Relaxed point defects in NSrF2KCa (R3m)

Each is one defect in a periodic cell, named by the atoms that it adds and removes. Nearby atoms may have rearranged, and its site needn't be the most stable one. Unless it was free, the lattice is the bulk crystal's, which may come from another functional.

One interstitial N atom (Ca8F16K8N9Sr8, charge -2, atomic moments summing to 0.7 μB), relaxed in r2SCAN:
49
Lattice="-9.3703 3.246 0 -1.8741 -9.7379 0 3.7481 -2.164 9.3965" pbc="T T T"
N -11.194 -6.508 0.022
N -7.431 0.033 0.017
N -3.7 -0.011 0.002
N -7.447 -6.47 0.074
N -9.329 -3.213 0.052
Sr -5.571 -7.589 1.407
Sr -7.451 -4.267 1.5
Sr -3.684 -4.326 1.542
Sr -5.577 -1.081 1.473
Sr -1.805 -1.096 1.475
Sr -7.45 2.17 1.51
Sr -1.846 -7.529 1.585
Sr -9.364 -1.083 1.558
F -5.798 0.93 2.941
F -3.291 -8.969 2.998
F -9.217 -5.437 3.024
N -1.745 -5.327 2.992
F -5.621 -4.805 3.002
F -7.388 -2.092 3.011
F 0.111 -2.109 3.02
F -3.697 -2.024 3.002
F -5.359 -7.391 3.642
K 0.14 -6.455 4.746
K -1.778 -3.144 4.732
K -7.445 0.019 4.739
K -1.656 -9.734 4.795
K -7.273 -6.406 4.797
K -3.516 -6.335 4.849
K -5.513 -3.038 4.802
K -3.577 0.164 4.769
F 0.214 -10.829 6.107
F -1.679 -7.584 6.134
F 0.081 -4.273 6.105
F -7.334 -4.233 6.143
F -3.665 -4.122 6.139
F -1.72 -0.997 6.121
F -5.508 -0.892 6.116
F -5.406 -7.457 6.292
Ca 0.089 -10.831 8.33
Ca -1.828 -7.542 8.342
Ca -3.734 -4.294 8.346
Ca 0.048 -4.331 8.319
Ca -5.562 -1.061 8.337
Ca -1.832 -1.053 8.332
Ca 1.921 -7.558 8.366
Ca -5.575 -7.547 8.426
N 0.035 -8.66 9.38
N -1.854 -5.37 9.361
N 1.927 -5.384 9.383

One interstitial K atom (Ca8F16K9N8Sr8, charge +1), loosely relaxed in r2SCAN:
49
Lattice="-9.3703 3.246 0 -1.8741 -9.7379 0 3.7481 -2.164 9.3965" pbc="T T T"
N -1.861 -9.727 0.045
N -7.498 -6.525 0.012
N -7.516 -0.002 0.034
N -3.727 0.007 0.021
N -3.744 -6.508 0.057
N -9.409 -3.237 0.052
N -1.86 -3.234 0.068
Sr -7.476 -4.331 1.379
Sr -3.792 -4.314 1.412
Sr -5.629 -1.104 1.402
Sr -5.629 -7.616 1.491
Sr -1.874 -7.58 1.494
Sr -9.395 -1.067 1.521
Sr -1.844 -1.047 1.495
Sr -7.481 2.158 1.474
F -7.468 -2.173 2.923
F -3.79 -2.152 2.948
F -3.761 -8.69 3.013
F -9.32 -5.424 2.962
F -5.658 -5.376 2.951
F 0.014 -2.17 2.983
F -5.58 1.061 2.963
F -1.89 -5.4 3.135
K -3.905 -6.562 4.571
K 0.15 -6.57 4.563
K -1.909 -3.093 4.566
K -1.84 -9.845 4.694
K -7.492 -6.475 4.739
K -5.71 -3.184 4.669
K -7.375 0.05 4.661
K -3.767 -0.016 4.762
F -1.861 -7.744 6.009
F -3.921 -4.241 6.02
F 0.172 -4.227 5.998
F 0.043 -10.823 6.089
F -5.623 -7.574 6.081
F -7.507 -4.309 6.103
F -5.624 -1.099 6.108
F -1.872 -1.11 6.075
K -1.867 -5.401 6.48
Ca 0.035 -10.821 8.316
Ca -1.869 -7.769 8.323
Ca -5.631 -7.576 8.308
Ca 1.855 -7.564 8.331
Ca -3.927 -4.246 8.332
Ca 0.178 -4.235 8.316
Ca -5.616 -1.061 8.332
Ca -1.885 -1.105 8.3
N -1.863 -5.412 9.213

One interstitial Sr atom (Ca8F16K8N8Sr9, charge +2), loosely relaxed in r2SCAN:
49
Lattice="-9.3703 3.246 0 -1.8741 -9.7379 0 3.7481 -2.164 9.3965" pbc="T T T"
N -7.516 -6.531 0.119
N -9.431 -3.244 0.104
N -3.754 -6.349 0.177
N -5.709 -3.303 0.201
N -7.381 -0.075 0.174
Sr -1.848 -1.055 1.408
Sr -9.395 -1.099 1.517
Sr -7.486 2.193 1.503
Sr -5.621 -7.554 1.576
Sr -1.868 -7.546 1.557
Sr -7.549 -4.351 1.603
Sr -3.774 -4.326 1.626
Sr -5.602 -1.115 1.574
F -3.745 -8.662 2.984
F -9.439 -5.448 3.041
F -1.846 -5.384 3.035
F -7.513 -2.183 3.029
F -3.696 -2.134 3.015
F -0.056 -2.136 2.951
F -5.586 1.097 2.984
F -5.608 -5.43 3.063
K -7.522 0.029 4.362
K -1.928 -9.719 4.799
K -7.499 -6.518 4.779
K -3.701 -6.481 4.842
K -0.003 -6.502 4.805
K -5.626 -3.29 4.827
K -1.872 -3.207 4.794
K -3.736 0.012 4.762
F -5.609 -7.569 6.1
F -7.533 -4.391 6.134
F 0.109 -4.261 6.119
F 1.846 -1.201 6.104
F -5.736 -1.023 6.082
F -1.822 -7.581 6.217
F -3.705 -4.293 6.206
F -1.929 -1.066 6.158
Sr 1.885 -3.234 7.429
Ca -5.618 -7.566 8.317
Ca 0.028 -10.401 8.375
Ca -1.952 -7.572 8.441
Ca 1.873 -7.494 8.351
Ca -0.318 -4.545 8.393
Ca -3.778 -4.405 8.436
Ca -5.233 -1.257 8.351
Ca -1.791 -1.106 8.367
N 1.924 -5.263 9.202
N 0.141 -2.222 9.211
N -5.69 1.044 9.19

One interstitial Ca atom (Ca9F16K8N8Sr8, charge +2), loosely relaxed in r2SCAN:
49
Lattice="-9.3703 3.246 0 -1.8741 -9.7379 0 3.7481 -2.164 9.3965" pbc="T T T"
N -7.516 -6.537 0.109
N -9.438 -3.246 0.096
N -3.75 -6.348 0.18
N -5.708 -3.305 0.195
N -7.377 -0.077 0.157
Sr -1.845 -1.056 1.393
Sr -9.387 -1.093 1.499
Sr -7.484 2.182 1.492
Sr -5.617 -7.551 1.57
Sr -1.87 -7.54 1.559
Sr -7.556 -4.356 1.599
Sr -3.79 -4.326 1.632
Sr -5.611 -1.126 1.567
F -0.058 -2.136 2.939
F -3.746 -8.671 2.984
F -9.445 -5.46 3.045
F -1.833 -5.372 3.034
F -7.512 -2.183 3.021
F -3.701 -2.136 3.023
F -5.587 1.092 2.967
F -5.619 -5.43 3.071
K -7.525 0.032 4.379
K -1.913 -9.745 4.823
K -7.529 -6.556 4.795
K -3.694 -6.485 4.831
K 0.018 -6.458 4.822
K -1.833 -3.209 4.809
K -3.777 0.006 4.77
K -5.635 -3.252 4.866
F -5.599 -7.564 6.089
F -7.539 -4.415 6.129
F -1.958 -1.058 6.15
F -5.853 -0.932 6.133
F -1.799 -7.575 6.205
F -3.69 -4.289 6.192
F 0.226 -4.193 6.172
F 1.847 -1.328 6.16
Ca 1.88 -3.228 7.509
Ca -5.628 -7.571 8.305
Ca 1.868 -7.487 8.345
Ca -5.251 -1.236 8.334
Ca 0.035 -10.42 8.366
Ca -1.947 -7.574 8.434
Ca -0.297 -4.536 8.384
Ca -3.778 -4.408 8.425
Ca -1.781 -1.115 8.356
N 1.929 -5.23 9.157
N 0.174 -2.241 9.165
N -5.716 1.031 9.153

F in place of one N atom (Ca8F17K8N7Sr8, charge +2), relaxed in r2SCAN:
48
Lattice="-9.3703 3.246 0 -1.8741 -9.7379 0 3.7481 -2.164 9.3965" pbc="T T T"
N -7.554 -6.489 0.047
N -3.72 -6.533 0.035
N -9.409 -3.292 0.045
N -5.629 -3.241 0.042
N -1.839 -3.188 0.037
N -3.692 0.01 0.03
N -7.523 0.052 0.041
Sr -5.602 -7.571 1.516
Sr -7.491 -4.313 1.535
Sr -3.776 -4.316 1.488
Sr -9.364 -1.065 1.522
Sr -5.633 -1.104 1.491
Sr -1.979 -1.134 1.541
Sr -1.875 -7.454 1.554
Sr -7.394 2.11 1.554
F -3.678 -8.692 2.917
F -9.441 -5.445 2.917
F -0.004 -2.082 2.91
F -5.607 -5.416 2.981
F -1.881 -5.422 2.974
F -7.498 -2.147 2.982
F -3.732 -2.147 2.969
F -5.626 1.09 2.969
K -7.491 -6.457 4.747
K -5.606 -3.24 4.742
K -7.5 -0.01 4.743
K -3.735 0.006 4.749
K -1.858 -9.747 4.754
K -3.746 -6.49 4.774
K -0.008 -6.504 4.776
K -1.887 -3.247 4.774
F 0.045 -10.833 6.094
F -5.648 -7.579 6.1
F -1.885 -7.6 6.12
F -7.476 -4.301 6.097
F -3.76 -4.328 6.123
F 0.001 -4.327 6.077
F -5.614 -1.063 6.091
F -1.863 -1.069 6.093
Ca -0.116 -10.744 8.274
Ca -1.88 -7.564 8.333
Ca 1.875 -7.557 8.309
Ca -5.498 -7.498 8.283
Ca -3.755 -4.329 8.336
Ca -0.01 -4.33 8.291
Ca -5.617 -1.215 8.274
Ca -1.874 -1.074 8.306
F -5.623 1.083 9.383

F in place of one K atom (Ca8F17K7N8Sr8, charge -2), relaxed in r2SCAN:
48
Lattice="-9.3703 3.246 0 -1.8741 -9.7379 0 3.7481 -2.164 9.3965" pbc="T T T"
N -7.519 -6.448 0.015
N -5.556 -3.205 0.03
N -3.747 -6.478 0.096
N -1.851 -3.275 0.082
N -7.497 -0.023 0.068
N -3.756 0.014 0.1
Sr -7.434 -4.287 1.417
Sr -5.705 -7.523 1.483
Sr -3.706 -4.331 1.521
Sr -9.35 -1.181 1.459
Sr -5.609 -1.054 1.513
Sr -7.616 2.219 1.643
Sr -1.877 -7.714 1.663
Sr -1.77 -1.029 1.678
F -1.866 -9.75 2.988
F -4.138 -8.465 2.987
F -1.869 -5.464 3.028
F -5.598 -5.36 3.02
F -9.006 -5.145 2.956
F 0.009 -2.619 2.984
F -7.423 -2.165 3.029
F -3.735 -2.167 3.048
F -5.682 1.101 3.033
K -5.6 -3.256 4.747
K -3.72 -6.588 4.76
K 0.021 -6.523 4.766
K -7.608 -6.448 4.754
K -1.783 -3.212 4.784
K -3.726 0.028 4.778
K -7.534 0.073 4.781
F -5.687 -7.526 6.085
F -3.712 -4.352 6.059
F -7.448 -4.302 6.149
F -5.65 -1.105 6.104
F 0.127 -10.876 6.214
F -1.836 -7.396 6.173
F 0.05 -4.358 6.16
F -2.138 -1.216 6.232
Ca -5.662 -7.59 8.325
Ca -1.843 -7.565 8.333
Ca -3.705 -4.318 8.298
Ca -0.003 -10.82 8.392
Ca 1.881 -7.626 8.379
Ca 0.079 -4.294 8.393
Ca -5.624 -1.086 8.359
Ca -1.909 -1.056 8.391
N -5.585 -5.44 9.38
N -5.633 1.059 9.379

F in place of one K atom (Ca8F17K7N8Sr8, charge -4), loosely relaxed in r2SCAN:
48
Lattice="-9.3703 3.246 0 -1.8741 -9.7379 0 3.7481 -2.164 9.3965" pbc="T T T"
N -3.756 -6.458 0.028
N -5.645 -3.171 0.046
N -1.907 -3.248 0.032
N -7.539 0.048 0.107
N -3.799 0.008 0.056
N -1.896 -9.727 0.242
Sr -7.52 -4.279 1.291
Sr -5.693 -7.528 1.432
Sr -9.346 -1.106 1.401
Sr -1.866 -7.566 1.503
Sr -3.799 -4.312 1.468
Sr -5.676 -1.068 1.474
Sr -7.539 2.192 1.53
Sr -1.881 -1.029 1.703
F -3.852 -8.294 2.743
F -5.74 -5.354 2.876
F -9.192 -5.221 2.869
F 0.214 -2.478 2.89
F -3.979 -2.287 2.914
F -7.478 -2.226 2.925
F -1.812 -5.425 2.987
F -5.579 1.136 3.05
F -1.813 -0.95 4.036
K 0.198 -6.419 4.705
K -5.52 -3.298 4.7
K -7.412 -6.458 4.788
K -1.805 -3.315 4.78
K -3.207 -6.986 4.86
K -7.493 0.486 4.886
K -3.874 -0.113 5.023
F -3.845 -4.719 5.894
F -5.34 -7.507 5.977
F -7.362 -4.289 6.078
F 0.257 -4.166 6.069
F -5.956 -1.246 6.11
F -1.438 -6.229 6.554
F -3.098 -2.151 6.648
F -7.83 -8.171 6.736
Ca -3.694 -4.193 8.098
Ca -5.78 -7.581 8.182
Ca -1.845 -7.628 8.201
Ca -1.886 -1.082 8.245
Ca -0.031 -10.812 8.322
Ca 1.836 -7.545 8.288
Ca -0.021 -4.356 8.287
Ca -5.69 -0.993 8.345
N -3.823 -8.636 9.319
N -5.65 -5.395 9.25

F in place of one K atom (Ca8F17K7N8Sr8, charge -3, atomic moments summing to 0.2 μB), loosely relaxed in r2SCAN:
48
Lattice="-9.3703 3.246 0 -1.8741 -9.7379 0 3.7481 -2.164 9.3965" pbc="T T T"
N -3.742 -6.444 0.035
N -1.871 -3.251 0.053
N -7.508 0.032 0.132
N -3.799 0.007 0.108
N -1.887 -9.738 0.206
Sr -7.512 -4.278 1.304
Sr -5.699 -7.527 1.427
Sr -9.333 -1.111 1.428
Sr -1.849 -7.572 1.503
Sr -3.772 -4.301 1.461
Sr -5.658 -1.068 1.499
Sr -7.521 2.189 1.535
Sr -1.837 -1.034 1.745
F -3.859 -8.357 2.7
F -5.649 -5.354 2.918
F -9.186 -5.269 2.908
F 0.266 -2.478 2.895
F -7.431 -2.248 2.928
F -1.834 -5.413 2.967
F -3.924 -2.267 2.961
F -5.592 1.143 3.05
F -1.593 -0.914 4.096
K 0.194 -6.39 4.642
K -3.485 -6.802 4.675
K -7.329 -6.419 4.713
K -1.83 -3.299 4.775
K -5.537 -3.212 4.776
K -3.789 -0.174 4.902
K -7.564 0.51 4.96
F -3.866 -4.678 5.947
F -5.386 -7.648 6.006
F -7.419 -4.29 6.072
F 0.149 -4.258 6.12
F -5.917 -1.098 6.138
F -1.575 -6.885 6.222
F -8.069 -7.812 6.641
F -3.096 -2.108 6.637
Ca -3.688 -4.173 8.136
Ca -5.771 -7.57 8.211
Ca -1.863 -7.598 8.232
Ca 1.846 -7.552 8.292
Ca -1.902 -1.1 8.272
Ca -0.025 -10.803 8.395
Ca 0.042 -4.29 8.36
Ca -5.647 -1.026 8.379
N -3.82 -8.631 9.331
N -5.637 -5.391 9.286
N -1.876 -5.358 9.367

F in place of one Sr atom (Ca8F17K8N8Sr7, charge -3), loosely relaxed in r2SCAN:
48
Lattice="-9.3703 3.246 0 -1.8741 -9.7379 0 3.7481 -2.164 9.3965" pbc="T T T"
N -9.294 -3.061 0.036
N -5.602 -3.208 0.054
Sr -7.481 2.38 1.301
Sr -1.905 -7.391 1.397
Sr -7.431 -4.278 1.43
Sr -3.726 -4.293 1.426
Sr -9.249 -0.852 1.52
Sr -2.008 -0.781 1.504
Sr -5.521 -0.747 1.559
F -9.228 -5.416 2.937
F -7.036 0.723 2.943
F -4.301 0.84 2.907
F -1.844 -5.363 3.015
F -5.537 -5.12 3.035
F -3.739 -2.179 3.021
F -0.451 -2.109 3.036
F -3.158 -8.678 3.132
F -7.585 -2.224 3.078
K -7.287 -6.859 4.247
K -3.773 -6.563 4.581
K -1.564 -9.879 4.689
K -0.011 -6.714 4.682
K -1.966 -3.334 4.744
K -5.614 -3.181 4.694
K -3.416 -0.109 4.962
K -7.664 -0.135 5.117
F -5.609 -7.558 5.997
F -7.395 -4.467 5.951
F 0.318 -10.832 6.096
F -1.921 -7.691 6.074
F -0.231 -4.641 6.083
F -3.827 -4.422 6.094
F -1.497 -1.247 6.113
F -5.531 -1.064 6.087
Ca 2.019 -7.405 8.224
Ca -5.697 -7.328 8.203
Ca -0.055 -10.648 8.324
Ca -1.868 -7.581 8.348
Ca -0.022 -4.352 8.311
Ca -3.655 -4.208 8.344
Ca -5.635 -0.906 8.324
Ca -1.738 -0.938 8.334
N 0.016 -2.243 9.145
N -3.929 -8.437 9.165
N 0.209 -8.434 9.193
N -3.716 -2.007 9.282
N 1.83 -11.721 9.394
N 1.942 -5.288 9.391

F in place of one Ca atom (Ca7F17K8N8Sr8, charge -1, atomic moments summing to 1.4 μB), loosely relaxed in r2SCAN:
48
Lattice="-9.3703 3.246 0 -1.8741 -9.7379 0 3.7481 -2.164 9.3965" pbc="T T T"
N -3.684 -6.514 0.066
F -9.302 -5.634 0.109
N -1.952 -3.216 0.108
N -9.349 -2.801 0.102
N -0.362 -0.241 0.069
N -3.773 -0.046 0.149
N -7.047 -6.725 0.227
Sr -1.672 -7.66 1.233
Sr -7.608 -4.36 1.263
Sr -7.484 2.179 1.405
Sr -3.769 -4.372 1.513
Sr -5.71 -1.11 1.496
Sr -1.964 -1.134 1.607
Sr -9.369 -0.993 1.569
Sr -5.485 -7.635 1.847
F -3.379 -8.688 2.892
F -5.702 -5.212 2.912
F -9.344 -5.37 3.015
F -7.524 -2.173 3.027
F -5.895 0.95 2.974
F -1.849 -5.328 3.053
F -3.797 -2.187 3.077
F 0.005 -2.078 3.072
F -5.552 -7.679 4.343
K -1.81 -9.708 4.705
K -7.62 -6.46 4.744
K 0.009 -6.484 4.696
K -5.72 -3.304 4.684
K -3.532 -6.426 4.794
K -1.854 -3.212 4.762
K -7.576 -0.008 4.753
K -3.824 -0.261 4.952
F -3.786 -4.224 6.044
F -0.045 -10.873 6.15
F -1.762 -7.631 6.142
F -0.054 -4.356 6.116
F -7.548 -4.319 6.109
F -5.819 -1.204 6.123
F -1.742 -1.065 6.138
Ca 1.9 -7.521 8.35
Ca -3.779 -4.262 8.299
Ca -5.706 -1.211 8.342
Ca -0.144 -10.813 8.378
Ca -1.743 -7.588 8.365
Ca -0.006 -4.333 8.363
Ca -1.788 -1.125 8.382
N -1.885 -5.413 9.377
N -3.709 -2.07 9.374

F in place of one Ca atom (Ca7F17K8N8Sr8, charge -3), loosely relaxed in r2SCAN:
48
Lattice="-9.3703 3.246 0 -1.8741 -9.7379 0 3.7481 -2.164 9.3965" pbc="T T T"
N -3.603 -6.534 0.004
F -9.35 -5.416 0.028
N -6.984 -6.698 0.108
N -1.987 -3.271 0.061
N -9.294 -2.726 0.093
N -0.429 -0.262 0.143
N -3.826 -0.101 0.083
Sr -7.597 -4.406 1.125
Sr -1.681 -7.665 1.187
Sr -7.465 2.344 1.191
Sr -3.783 -4.41 1.43
Sr -5.715 -1.075 1.424
Sr -9.369 -0.919 1.516
Sr -5.497 -7.65 1.602
Sr -1.995 -1.149 1.588
F -9.349 -5.352 2.991
F -5.6 -5.4 3.029
F -1.892 -5.335 3.045
F -5.672 1.017 3.022
F -3.69 -8.745 3.127
F -3.892 -2.272 3.072
F -7.496 -2.055 3.063
F -0.005 -2.112 3.143
K 0.008 -6.436 4.603
K -1.821 -9.701 4.672
K -7.592 -6.457 4.686
K -5.723 -3.308 4.666
K -1.88 -3.238 4.72
K -7.483 0.052 4.727
K -3.676 -6.49 4.752
K -3.778 -0.129 4.801
F -5.662 -7.584 5.596
F -1.745 -7.575 6.028
F -7.588 -4.278 6.041
F -3.786 -4.255 6.006
F 0.005 -4.322 6.046
F -1.764 -1.097 6.044
F -0.054 -10.821 6.113
F -5.732 -1.182 6.078
Ca -1.746 -7.664 8.289
Ca 1.952 -7.535 8.305
Ca -0.007 -4.342 8.319
Ca -3.766 -4.204 8.266
Ca -5.733 -1.087 8.339
Ca -1.769 -1.03 8.312
Ca -0.06 -10.91 8.372
N -1.88 -5.415 9.331
N -3.707 -2.029 9.352

F in place of one Ca atom (Ca7F17K8N8Sr8, charge -2, atomic moments summing to 0.7 μB), relaxed in r2SCAN:
48
Lattice="-9.3703 3.246 0 -1.8741 -9.7379 0 3.7481 -2.164 9.3965" pbc="T T T"
N -3.675 -6.527 0.067
F -9.086 -5.588 0.053
N -1.986 -3.272 0.107
N -9.331 -2.795 0.101
N -0.395 -0.254 0.062
N -6.981 -6.735 0.241
N -3.831 -0.057 0.158
Sr -1.628 -7.777 1.11
Sr -7.553 -4.34 1.295
Sr -7.511 2.227 1.319
Sr -3.744 -4.389 1.526
Sr -5.71 -1.09 1.505
Sr -1.943 -1.122 1.591
Sr -9.388 -0.979 1.555
Sr -5.437 -7.659 1.824
F -3.342 -8.665 2.907
F -5.681 -5.218 2.95
F -9.332 -5.37 3.006
F -5.939 0.958 2.987
F -1.852 -5.209 3.132
F -7.533 -2.166 3.051
F -3.868 -2.198 3.128
F -0.005 -2.084 3.102
F -5.549 -7.691 4.333
K -1.804 -9.697 4.691
K -7.631 -6.499 4.72
K -0.012 -6.474 4.675
K -5.741 -3.319 4.704
K -7.602 -0.014 4.745
K -3.536 -6.421 4.762
K -1.872 -3.165 4.781
K -3.859 -0.257 4.97
F -3.793 -4.235 6.048
F -0.07 -10.887 6.136
F -1.777 -7.618 6.13
F -7.591 -4.355 6.098
F -0.077 -4.356 6.127
F -5.857 -1.218 6.117
F -1.752 -1.018 6.134
Ca -3.772 -4.244 8.31
Ca -0.1 -10.898 8.393
Ca -1.726 -7.609 8.366
Ca 1.902 -7.537 8.36
Ca -0.014 -4.336 8.39
Ca -5.744 -1.134 8.358
Ca -1.787 -1.108 8.386
N -1.884 -5.425 9.385
N -3.71 -2.07 9.375

N in place of one F atom (Ca8F15K8N9Sr8, charge -2), loosely relaxed in r2SCAN:
48
Lattice="-9.3703 3.246 0 -1.8741 -9.7379 0 3.7481 -2.164 9.3965" pbc="T T T"
N -3.793 -6.454 0.014
N -1.86 -3.238 0.047
N -3.746 0.008 0.041
Sr -5.63 -1.091 1.439
Sr -5.646 -7.547 1.462
Sr -3.762 -4.323 1.453
Sr -9.347 -1.113 1.453
Sr -1.84 -1.064 1.473
Sr -1.799 -7.625 1.598
Sr -7.58 -4.374 1.582
Sr -7.5 2.254 1.587
N -9.368 -5.412 2.894
F -3.866 -8.667 3.017
F -5.523 -5.411 3.015
F -1.923 -5.324 3.007
F -0.045 -2.263 3.01
F -3.749 -2.159 3.024
F -7.439 -2.071 3.011
F -5.564 0.997 3.012
K -3.748 -6.522 4.712
K -0.007 -6.539 4.742
K -5.641 -3.265 4.702
K -1.871 -3.257 4.725
K -7.475 0.03 4.716
K -1.832 -9.716 4.755
K -7.538 -6.46 4.764
K -3.754 0.001 4.752
F -3.751 -4.341 6.039
F -0.002 -10.875 6.142
F -5.601 -7.588 6.111
F -1.932 -7.538 6.117
F -7.448 -4.275 6.136
F 0.027 -4.296 6.064
F -5.627 -1.114 6.069
F -1.9 -1.12 6.076
Ca 1.87 -7.588 8.349
Ca -1.904 -7.544 8.331
Ca -3.743 -4.373 8.294
Ca 0.045 -4.303 8.302
Ca -5.597 -1.1 8.321
Ca -1.893 -1.08 8.316
Ca 0.002 -10.791 8.356
Ca -5.63 -7.583 8.358
N -3.729 -8.686 9.354
N -5.625 -5.386 9.358
N -1.807 -5.364 9.368
N -3.74 -2.227 9.374
N 3.705 -2.2 9.354

N in place of one F atom (Ca8F15K8N9Sr8, charge -1, atomic moments summing to 0.7 μB), loosely relaxed in r2SCAN:
48
Lattice="-9.3703 3.246 0 -1.8741 -9.7379 0 3.7481 -2.164 9.3965" pbc="T T T"
N -9.357 -3.249 -0.001
N -5.571 -3.227 0.003
N -1.85 -3.247 0.044
N -7.48 -0.044 0.003
N -3.728 -0.004 0.036
N -3.747 -6.481 0.054
Sr -5.625 -7.574 1.476
Sr -1.823 -7.611 1.546
Sr -7.514 -4.341 1.512
Sr -3.74 -4.324 1.476
Sr -9.342 -1.106 1.472
Sr -5.612 -1.093 1.461
Sr -1.848 -1.079 1.488
Sr -7.492 2.185 1.514
F -3.833 -8.678 3.005
N -9.411 -5.383 2.964
F -5.571 -5.414 3
F -1.901 -5.343 2.994
F -3.748 -2.162 3.012
F -0.026 -2.236 2.999
F -7.443 -2.096 3.002
F -5.596 1.041 2.995
K -3.74 -6.52 4.708
K -7.564 -6.441 4.705
K -5.641 -3.268 4.714
K -1.883 -3.251 4.718
K -7.484 0.037 4.724
K -3.777 0.006 4.733
K -1.89 -9.734 4.761
K -0.026 -6.48 4.76
F -0.005 -10.825 6.125
F -5.649 -7.556 6.068
F -1.92 -7.562 6.129
F -7.488 -4.293 6.122
F -3.75 -4.347 6.058
F 0.01 -4.266 6.086
F -5.638 -1.11 6.074
F -1.941 -1.118 6.088
Ca 0.02 -10.808 8.347
Ca -5.617 -7.586 8.318
Ca -1.871 -7.569 8.343
Ca 1.886 -7.586 8.343
Ca -3.732 -4.36 8.304
Ca 0.041 -4.319 8.316
Ca -5.597 -1.103 8.315
Ca -1.871 -1.09 8.32
N -3.727 -8.676 9.381
N -5.627 1.053 9.395

N in place of one K atom (Ca8F16K7N9Sr8, charge -2), loosely relaxed in r2SCAN:
48
Lattice="-9.3703 3.246 0 -1.8741 -9.7379 0 3.7481 -2.164 9.3965" pbc="T T T"
N -3.708 -6.439 0.038
N -5.584 -3.207 0.032
N -1.829 -9.717 0.128
N -1.867 -3.261 0.106
N -3.775 0.039 0.083
Sr -7.447 -4.284 1.408
Sr -9.322 -1.107 1.405
Sr -5.654 -7.53 1.487
Sr -1.791 -7.543 1.511
Sr -3.711 -4.329 1.528
Sr -5.617 -1.058 1.464
Sr -7.504 2.199 1.497
Sr -1.813 -0.999 1.885
F -3.728 -8.372 2.625
F 0.177 -2.402 2.829
F -9.206 -5.268 2.866
F -5.689 -5.407 2.955
F -1.78 -5.385 2.96
F -3.918 -2.259 2.974
F -7.44 -2.154 2.978
F -5.687 1.128 2.997
N -1.698 -0.197 4.455
K -1.805 -3.099 4.646
K -7.707 -6.423 4.74
K 0.088 -6.38 4.683
K -7.607 0.034 4.743
K -5.529 -3.409 4.752
K -3.555 -7.074 4.868
K -4.189 0.041 4.965
F -3.594 -4.506 5.986
F -5.771 -7.407 6.095
F -7.484 -4.288 6.08
F -2.146 -1.107 6.078
F -1.498 -7.353 6.229
F -0.05 -4.258 6.163
F -5.942 -1.342 6.203
F 2.313 -1.409 6.336
Ca -3.673 -4.319 8.222
Ca -1.799 -7.551 8.334
Ca 1.872 -7.551 8.301
Ca -5.645 -7.543 8.303
Ca -1.854 -1.031 8.29
Ca 0.068 -4.282 8.402
Ca -5.697 -1.038 8.407
Ca 0.033 -10.835 8.459
N -5.568 -5.381 9.33
N -3.731 -2.143 9.341
N -3.748 -8.613 9.377

N in place of one K atom (Ca8F16K7N9Sr8, charge -1, atomic moments summing to 0.7 μB), loosely relaxed in r2SCAN:
48
Lattice="-9.3703 3.246 0 -1.8741 -9.7379 0 3.7481 -2.164 9.3965" pbc="T T T"
N -5.608 -3.212 0.049
N -1.884 -9.728 0.103
N -3.748 -6.462 0.068
N -1.874 -3.231 0.075
N -3.788 0.017 0.08
Sr -7.491 -4.298 1.435
Sr -9.349 -1.117 1.412
Sr -1.877 -7.575 1.533
Sr -5.666 -7.522 1.487
Sr -3.742 -4.316 1.515
Sr -5.641 -1.073 1.473
Sr -7.53 2.19 1.51
Sr -1.836 -1.044 1.66
F -3.872 -8.501 2.806
F -9.267 -5.328 2.897
F 0.112 -2.37 2.857
F -5.661 -5.401 2.999
F -1.835 -5.409 2.988
F -7.469 -2.151 2.985
F -3.822 -2.165 3.019
F -5.676 1.12 3.006
K -1.801 -3.239 4.64
K 0.072 -6.465 4.691
K -5.585 -3.303 4.74
K -7.556 0.033 4.744
K -3.918 0.056 4.703
K -3.636 -6.769 4.814
K -7.644 -6.434 4.768
N -1.346 -0.366 4.786
F -3.659 -4.392 6
F -5.713 -7.554 6.073
F -7.46 -4.277 6.104
F -0.011 -4.309 6.119
F -5.659 -1.133 6.099
F -1.789 -1.106 6.066
F 0.213 -11.001 6.246
F -1.655 -7.28 6.207
Ca -3.719 -4.34 8.246
Ca -5.661 -7.574 8.309
Ca 1.846 -7.556 8.328
Ca -1.842 -7.544 8.335
Ca -5.659 -1.045 8.345
Ca -0.017 -10.826 8.407
Ca 0.03 -4.306 8.357
Ca -1.867 -1.045 8.364
N -3.741 -2.159 9.35
N -3.767 -8.636 9.393
N -5.618 -5.411 9.359

N in place of one K atom (Ca8F16K7N9Sr8, charge -3, atomic moments summing to 0.7 μB), loosely relaxed in r2SCAN:
48
Lattice="-9.3703 3.246 0 -1.8741 -9.7379 0 3.7481 -2.164 9.3965" pbc="T T T"
N -3.764 -6.366 0.063
N -1.887 -3.21 0.067
N -7.516 0.145 0.095
N -1.886 -9.647 0.169
Sr -7.5 -4.181 1.312
Sr -5.75 -7.446 1.379
Sr -9.336 -1.055 1.377
Sr -5.653 -0.962 1.428
Sr -1.872 -7.47 1.518
Sr -3.744 -4.248 1.515
Sr -7.518 2.262 1.481
Sr -1.729 -0.911 2.014
F -3.924 -8.266 2.67
F -9.185 -5.16 2.842
F 0.135 -2.399 2.823
F -1.767 -5.333 2.95
F -5.758 -5.232 2.853
F -7.427 -2.087 2.891
F -3.888 -2.166 2.963
F -5.64 1.195 2.99
K 0.264 -6.279 4.65
N -1.349 -0.599 4.632
K -7.454 -6.362 4.671
K -1.823 -3.199 4.774
K -7.641 0.375 4.796
K -5.265 -3.384 4.918
K -3.987 -0.228 4.89
K -3.253 -7.662 5.065
F -5.66 -7.703 6.012
F -3.585 -5.1 6.008
F -7.31 -4.248 6.054
F 0.05 -4.205 6.172
F -6.056 -1.169 6.152
F -1.058 -7.482 6.29
F 0.714 -10.923 6.413
F -3.382 -2.34 6.614
Ca -3.686 -4.17 8.097
Ca -1.989 -1.035 8.099
Ca -5.727 -7.472 8.229
Ca -1.82 -7.452 8.295
Ca 1.803 -7.49 8.271
Ca 0.072 -4.197 8.406
Ca -5.71 -0.977 8.386
Ca -0.017 -10.754 8.452
N -3.817 -8.539 9.24
N -5.635 -5.309 9.261
N -0.14 -2.006 9.339
N -1.867 -5.271 9.358
